Relaxed surfaces of NTi2Zn2 (P-3m1)

Miller indices refer to the conventional cell with roughly a = 3.0 Å, c = 8.7 Å. A slab's termination, or an adsorbate's site, needn't be the most stable one. Unless it was free, the lattice is the bulk crystal's, which may come from another functional.

A (0001) slab (2 N, 4 Ti and 4 Zn atoms), relaxed in r2SCAN:
10
Lattice="2.9803 0 0 -1.4901 2.581 0 0 0 29.9847" pbc="T T F"
Zn 0 1.721 7.368
Ti 1.49 0.86 9.489
N 0 0 10.641
Ti 0 1.721 11.791
Zn 1.49 0.86 13.971
Zn 0 1.721 16.014
Ti 1.49 0.86 18.194
N 0 0 19.343
Ti 0 1.721 20.495
Zn 1.49 0.86 22.617
